Relaxed point defects in Si3N4 (P31c)

Each is one defect in a periodic cell, named by the atoms that it adds and removes. Nearby atoms may have rearranged, and its site needn't be the most stable one. Unless it was free, the lattice is the bulk crystal's, which may come from another functional.

Mg in place of one Si atom (MgN48Si35, charge -2), relaxed in r2SCAN:
84
Lattice="3.8762 -6.7138 5.6191 -7.7524 0 5.6191 -3.8762 -6.7138 -5.6191" pbc="T T T"
N -3.879 -6.721 -3.983
N -2.658 -8.845 -2.622
N -6.328 -6.708 -2.592
N -2.626 -4.62 -2.591
N -1.594 -11.13 -1.306
N -5.09 -9.289 -1.313
N -8.794 -6.422 -1.29
N -1.028 -6.403 -1.272
N -1.17 -2.62 -1.278
Si -3.552 -8.459 -1.171
N -3.867 -6.747 -1.175
Si -5.494 -6.172 -1.151
N -5.534 -4.453 -1.243
Si -2.567 -5.611 -1.146
Si -1.378 -9.987 0.004
Si -6.184 -9.597 -0.01
Si -8.001 -7.279 -0.011
Si -0.193 -7.244 0.024
Si -5.252 -3.248 -0.019
Si -2.33 -2.89 -0.011
N -2.704 -9.006 0.124
N -6.381 -6.756 0.197
N -2.695 -4.562 0.209
N -1.158 -10.829 1.544
N -5.587 -9.023 1.531
N -8.801 -7.009 1.519
N -0.871 -6.899 1.498
N -5.03 -3.972 1.547
N -1.695 -2.313 1.513
Si 0.307 -11.729 1.643
Si -10.32 -7.842 1.632
Si -5.543 -7.266 1.634
N -4.058 -6.564 1.644
Si -3.616 -4.985 1.641
Si -1.633 -0.58 1.637
Mg -2.576 -7.812 1.672
N -3.871 -11.204 2.512
N -7.756 -4.472 2.497
N 0.025 -4.435 2.55
Si -4.089 -12.879 2.809
Si -5.206 -10.141 2.811
Si -7.996 -6.165 2.819
Si -0.178 -6.142 2.784
Si -6.185 -3.803 2.802
Si 1.601 -3.813 2.824
Si -9.113 -3.447 2.81
Si -1.358 -3.435 2.805
Si -2.291 -10.539 2.853
N -6.494 -11.314 3.017
N -6.386 -6.727 3.037
N 1.468 -6.674 3.027
N -2.637 -4.582 3.014
N -6.552 -2.125 3.052
N -2.607 -8.953 3.217
N -0.997 -6.37 4.338
N -5.568 -4.414 4.324
Si -6.435 -12.298 4.447
N -5.06 -9.332 4.354
N -3.853 -6.726 4.447
Si -5.485 -6.16 4.409
Si 2.274 -6.127 4.444
Si -2.549 -5.596 4.418
Si -3.554 -8.446 4.472
Si -7.448 -1.706 4.459
N -7.762 -8.949 5.321
N -0.012 -8.93 5.277
N -3.898 -2.251 5.302
Si -6.202 -9.594 5.622
Si -0.216 -7.246 5.601
Si -5.236 -3.294 5.609
N -6.535 -11.296 5.841
N -6.262 -6.767 5.796
N 1.432 -6.728 5.827
N -2.665 -4.581 5.817
N -6.515 -2.131 5.832
N -2.667 -8.836 5.894
N -1.015 -7.027 7.149
N -5.028 -4.098 7.142
N -5.57 -9.031 7.161
Si -3.548 -5.01 7.249
Si -2.551 -7.837 7.28
Si -5.496 -7.29 7.25
N -3.858 -6.709 7.276
N -3.86 -6.722 10.089

Mg in place of one Si atom (MgN48Si35), loosely relaxed in r2SCAN:
84
Lattice="3.8762 -6.7138 5.6191 -7.7524 0 5.6191 -3.8762 -6.7138 -5.6191" pbc="T T T"
N -3.856 -6.682 -4.006
N -2.669 -8.841 -2.635
N -6.34 -6.69 -2.581
N -2.632 -4.562 -2.603
N -1.719 -11.211 -1.402
N -1.161 -6.457 -1.316
N -8.773 -6.342 -1.277
N -4.923 -9.381 -1.229
Si -3.508 -8.341 -1.217
N -3.926 -6.669 -1.194
Si -5.544 -6.116 -1.152
Si -2.626 -5.539 -1.2
N -5.635 -4.386 -1.155
N -1.143 -2.618 -1.247
Si -6.164 -9.595 -0.009
Si -0.899 -7.582 -0.041
Si -7.983 -7.255 -0.015
Si -2.292 -2.879 0.022
N -2.423 -8.569 0.138
Si -5.219 -3.251 0.069
N -6.341 -6.75 0.219
N -2.691 -4.56 0.219
Mg -2.582 -10.77 0.322
N -5.511 -9.022 1.514
N -8.777 -7.015 1.516
N -1.675 -2.28 1.547
Si 0.268 -11.654 1.629
Si -10.312 -7.816 1.614
Si -5.526 -7.285 1.638
N -1.11 -6.967 1.563
N -5.026 -4.073 1.587
Si -1.611 -0.533 1.64
N -1.165 -10.839 1.705
Si -2.603 -7.789 1.72
N -3.917 -6.682 1.676
Si -3.56 -4.991 1.661
N -3.81 -11.158 2.372
N 0.013 -4.479 2.422
N -7.737 -4.52 2.569
Si -4.09 -12.852 2.8
Si -5.186 -10.154 2.793
Si -7.997 -6.204 2.839
Si -0.2 -6.163 2.77
Si 1.593 -3.832 2.79
Si -1.304 -3.438 2.798
Si -2.224 -10.51 2.917
Si -6.179 -3.846 2.851
Si -9.068 -3.471 2.856
N -6.474 -11.297 2.998
N 1.391 -6.818 2.989
N -6.352 -6.732 3.023
N -2.614 -4.567 3.034
N -6.524 -2.147 3.041
N -2.655 -8.833 3.055
N -4.921 -9.417 4.341
N -0.996 -6.368 4.338
Si -6.461 -12.255 4.447
N -3.85 -6.707 4.445
Si -5.51 -6.207 4.428
Si 2.256 -6.16 4.359
Si -2.541 -5.575 4.444
N -5.579 -4.459 4.382
Si -3.527 -8.408 4.478
Si -7.421 -1.7 4.455
N 0.011 -8.937 5.335
N -3.859 -2.234 5.275
N -7.121 -8.255 5.375
Si -6.045 -9.587 5.65
Si -0.218 -7.249 5.616
Si -5.211 -3.281 5.606
N -6.272 -7.065 5.746
N -6.604 -11.197 5.8
N 1.417 -6.656 5.834
N -2.643 -4.569 5.834
N -6.475 -2.105 5.819
N -2.602 -8.792 5.863
N -5.018 -4.093 7.12
N -5.405 -9.097 7.181
N -1.025 -6.989 7.153
Si -2.548 -7.821 7.287
Si -5.477 -7.385 7.273
N -3.877 -6.705 7.271
Si -3.556 -5.005 7.252
N -3.858 -6.72 10.052

Mg in place of one Si atom (MgN48Si35, charge -1, atomic moments summing to 0.7 μB), loosely relaxed in r2SCAN:
84
Lattice="3.8762 -6.7138 5.6191 -7.7524 0 5.6191 -3.8762 -6.7138 -5.6191" pbc="T T T"
N -3.879 -6.722 -3.943
N -2.658 -8.839 -2.609
N -6.327 -6.711 -2.586
N -2.626 -4.622 -2.583
N -1.595 -11.131 -1.304
N -5.092 -9.292 -1.313
N -8.792 -6.42 -1.288
N -1.021 -6.404 -1.275
N -1.167 -2.621 -1.278
Si -3.554 -8.479 -1.159
N -5.536 -4.45 -1.246
N -3.87 -6.747 -1.085
Si -5.511 -6.161 -1.15
Si -2.548 -5.604 -1.142
Si -1.374 -9.994 0.004
Si -6.191 -9.605 -0.017
Si -8.006 -7.28 -0.012
Si -0.188 -7.248 0.018
Si -5.254 -3.24 -0.029
Si -2.327 -2.879 -0.014
N -2.705 -9.011 0.139
N -6.376 -6.755 0.204
N -2.693 -4.56 0.212
N -1.156 -10.832 1.544
N -5.586 -9.036 1.53
N -8.798 -7.011 1.52
N -0.865 -6.881 1.489
N -5.044 -3.981 1.539
N -1.697 -2.311 1.514
Si 0.308 -11.728 1.649
Si -10.316 -7.843 1.64
Si -5.584 -7.301 1.637
N -4.05 -6.571 1.644
Si -3.606 -4.929 1.641
Si -1.636 -0.581 1.641
Mg -2.53 -7.83 1.678
N -3.872 -11.21 2.506
N -7.759 -4.468 2.491
N 0.03 -4.431 2.55
Si -4.092 -12.884 2.81
Si -2.294 -10.548 2.844
Si -5.208 -10.156 2.813
Si -8.001 -6.155 2.81
Si -0.167 -6.136 2.782
Si -6.195 -3.795 2.803
Si 1.606 -3.81 2.828
Si -9.116 -3.443 2.81
Si -1.348 -3.43 2.799
N -6.497 -11.322 3.015
N -6.376 -6.71 3.032
N 1.474 -6.674 3.025
N -2.634 -4.582 3.013
N -6.553 -2.118 3.049
N -2.615 -8.96 3.212
N -5.067 -9.335 4.35
N -0.992 -6.373 4.331
N -5.569 -4.404 4.322
Si -6.434 -12.299 4.45
N -3.859 -6.723 4.362
Si -5.499 -6.141 4.413
Si 2.276 -6.127 4.446
Si -2.531 -5.592 4.417
Si -3.564 -8.465 4.466
Si -7.448 -1.706 4.462
N -7.764 -8.951 5.32
N -0.012 -8.93 5.275
N -3.897 -2.25 5.301
Si -6.206 -9.601 5.624
Si -0.213 -7.245 5.601
Si -5.239 -3.288 5.613
N -6.538 -11.301 5.845
N -6.258 -6.771 5.79
N 1.435 -6.73 5.829
N -2.672 -4.587 5.812
N -6.516 -2.126 5.838
N -2.67 -8.827 5.886
N -1.013 -7.029 7.148
N -5.028 -4.094 7.144
N -5.574 -9.033 7.159
Si -5.498 -7.296 7.249
N -3.861 -6.71 7.243
Si -3.554 -5.008 7.249
Si -2.549 -7.833 7.277
N -3.859 -6.723 10.094
